Relaxed surfaces of In7GaS8 (Pm)

Miller indices refer to the conventional cell with roughly a = 4.5 Å, b = 7.8 Å, c = 10.6 Å, beta = 90.1°. A slab's termination, or an adsorbate's site, needn't be the most stable one. Unless it was free, the lattice is the bulk crystal's, which may come from another functional.

A (100) slab (3 Ga, 21 In and 24 S atoms), relaxed in r2SCAN+rVV10 with the first 24 atoms held:
48
Lattice="7.8253 0 0 0 10.5704 0 0 0 29.8615" pbc="T T F"
S 1.88 8.956 11.681
S 5.946 8.956 11.681
In 1.922 3.996 12.045
In 5.904 3.996 12.045
Ga 0 9.203 13.093
In 3.913 9.308 13.221
S 3.913 3.658 13.63
S 0 3.585 13.669
S 0 6.98 13.83
S 3.913 6.899 13.893
In 0 1.071 14.226
In 3.913 1.254 14.33
In 1.929 6.528 15.46
In 5.896 6.528 15.46
S 1.924 1.556 15.887
S 5.901 1.556 15.887
S 1.88 8.938 16.193
S 5.946 8.938 16.193
In 1.922 3.977 16.556
In 5.904 3.977 16.556
Ga 0 9.185 17.604
In 3.913 9.289 17.732
S 3.913 3.639 18.141
S 0 3.567 18.18
S 1.843 9.125 6.849
S 5.982 9.125 6.849
Ga 0 8.831 8.059
In 3.913 8.935 8.12
S 0 6.776 9.193
S 3.913 6.69 9.296
In 0 0.335 9.869
In 3.913 0.565 9.939
In 1.919 6.524 10.803
In 5.906 6.524 10.803
S 1.915 1.796 10.88
S 5.91 1.796 10.88
S 3.913 6.97 18.631
In 0 1.02 18.847
S 0 7.232 18.842
In 3.913 1.214 18.971
In 1.93 5.798 19.806
In 5.895 5.798 19.806
S 1.921 1.313 20.473
S 5.905 1.313 20.473
In 1.929 3.556 21.671
In 5.896 3.556 21.671
S 3.913 3.863 22.986
S 0 3.845 23.062

A (102) slab (4 Ga, 28 In and 32 S atoms), relaxed in r2SCAN+rVV10 with the first 32 atoms held:
64
Lattice="7.8253 0 0 0 13.9257 0 0 0 26.4465" pbc="T T F"
S 1.88 2.32 10.594
S 5.946 2.32 10.594
In 0 5.654 10.848
S 3.913 13.246 10.946
In 3.913 5.726 11.046
S 0 13.349 10.951
In 1.922 9.295 11.081
In 5.904 9.295 11.081
Ga 0 1.594 11.83
In 1.929 11.948 11.899
In 5.896 11.948 11.899
In 3.913 1.591 11.995
S 0 7.93 12.053
S 3.913 8.011 12.07
S 1.924 4.947 12.428
S 5.901 4.947 12.428
S 1.88 13.309 14.019
S 5.946 13.309 14.019
In 0 2.717 14.272
S 3.913 10.309 14.371
S 0 10.412 14.375
In 3.913 2.789 14.47
In 1.922 6.358 14.506
In 5.904 6.358 14.506
In 1.929 9.011 15.324
In 5.896 9.011 15.324
Ga 0 12.582 15.254
In 3.913 12.579 15.419
S 0 4.993 15.477
S 3.913 5.074 15.494
S 1.924 2.01 15.852
S 5.901 2.01 15.852
S 0 11.732 6.031
In 0 7.902 6.344
S 3.913 11.689 6.3
S 1.812 5.844 7.173
S 6.014 5.844 7.173
In 1.794 12.8 7.241
In 6.032 12.8 7.241
S 0 2.748 7.37
S 3.913 2.668 7.359
In 3.913 9.856 7.941
In 1.938 1.451 8.293
In 5.887 1.451 8.293
Ga 0 4.962 8.263
In 3.913 5.072 8.33
S 1.686 9.484 8.598
S 6.139 9.484 8.598
S 2.041 8.663 17.81
S 5.784 8.663 17.81
In 0 13.245 17.867
In 3.913 13.498 18.036
In 1.901 3.083 18.086
In 5.924 3.083 18.086
Ga 0 8.301 18.462
S 0 1.74 18.997
S 3.913 1.913 19.05
In 2.116 5.7 19.06
In 5.709 5.7 19.06
S 1.981 12.422 19.151
S 5.844 12.422 19.151
In 3.913 10.507 20.027
S 0 6.792 20.101
S 3.913 6.623 20.383

A (10-1) slab (3 Ga, 21 In and 24 S atoms), relaxed in r2SCAN+rVV10 with the first 16 atoms held:
48
Lattice="7.8253 0 0 0 11.4757 0 0 0 27.9926" pbc="T T F"
S 3.913 5.104 12.447
S 0 5.053 12.512
S 1.88 10.967 12.728
S 5.946 10.967 12.728
In 1.929 8.463 13.002
In 5.896 8.463 13.002
Ga 0 0.273 13.929
In 3.913 0.42 14.006
In 0 2.961 14.012
In 3.913 3.17 14.036
In 1.922 6.548 15.012
In 5.904 6.548 15.012
S 1.924 4.06 15.349
S 5.901 4.06 15.349
S 0 9.995 15.481
S 3.913 9.945 15.571
S 0 5.783 6.996
S 3.913 6.03 6.968
In 1.934 6.413 8.28
In 5.891 6.413 8.28
S 1.838 9.07 8.352
S 5.987 9.07 8.352
Ga 0 9.646 9.599
In 3.913 9.785 9.555
In 3.913 1.019 10.226
In 0 0.758 10.305
S 1.903 2.393 10.677
S 5.922 2.393 10.677
In 1.926 5.073 10.776
In 5.9 5.073 10.776
S 0 8.14 11.357
S 3.913 8.156 11.446
S 0 6.905 16.632
S 3.913 6.908 16.572
In 1.919 9.926 17.244
In 5.906 9.926 17.244
S 1.854 1.164 17.494
S 5.971 1.164 17.494
Ga 0 2.48 17.802
In 3.913 2.606 17.792
In 0 5.096 18.393
In 3.913 5.3 18.482
S 1.908 5.945 19.765
S 5.917 5.945 19.765
In 1.929 8.572 19.754
In 5.897 8.572 19.754
S 0 9.244 21.02
S 3.913 9.175 20.974

A (10-2) slab (4 Ga, 28 In and 32 S atoms), relaxed in r2SCAN+rVV10 with the first 32 atoms held:
64
Lattice="7.8253 0 0 0 13.8692 0 0 0 26.7411" pbc="T T F"
S 0 8.299 10.608
S 3.913 8.278 10.709
S 1.88 11.322 11.129
S 5.946 11.322 11.129
In 1.922 4.871 11.194
In 5.904 4.871 11.194
In 0 1.148 11.315
In 3.913 1.355 11.275
Ga 0 12.428 12.041
In 1.929 9.015 12.14
In 5.896 9.015 12.14
In 3.913 12.591 12.07
S 1.924 2.597 12.261
S 5.901 2.597 12.261
S 3.913 5.645 12.617
S 0 5.615 12.695
S 0 11.22 14.047
S 3.913 11.199 14.148
S 1.88 0.374 14.567
S 5.946 0.374 14.567
In 1.922 7.791 14.632
In 5.904 7.791 14.632
In 3.913 4.275 14.713
In 0 4.069 14.753
Ga 0 1.48 15.479
In 3.913 1.642 15.508
In 1.929 11.936 15.579
In 5.896 11.936 15.579
S 1.924 5.518 15.699
S 5.901 5.518 15.699
S 0 8.536 16.133
S 3.913 8.566 16.056
In 1.876 2.789 6.471
S 5.915 12.808 6.624
S 1.753 12.884 6.555
S 0.081 4.975 7.078
S 3.87 4.657 7.334
In 0.1 11.443 7.52
S 5.885 8.048 7.578
S 1.925 8.121 7.573
In 3.693 12.126 7.83
In 6.108 0.855 8.087
Ga 7.793 9.005 8.441
In 5.916 5.551 8.45
In 1.96 5.724 8.521
In 3.929 9.411 8.511
S 3.797 0.893 8.798
S 0.142 1.98 8.976
S 0.209 0.961 17.689
S 3.858 2.09 18.005
In 1.966 11.053 18.24
In 3.939 7.447 18.263
In 5.919 11.217 18.315
In 7.813 7.595 18.431
In 6.201 2.129 18.593
In 3.678 4.711 18.813
S 2.039 8.73 19.3
S 5.802 8.794 19.289
S 3.871 12.242 19.331
Ga 0.102 5.186 19.403
S 0.085 11.82 19.675
S 1.715 3.906 20.112
S 6.006 4.038 20.071
In 1.874 0.1 20.296
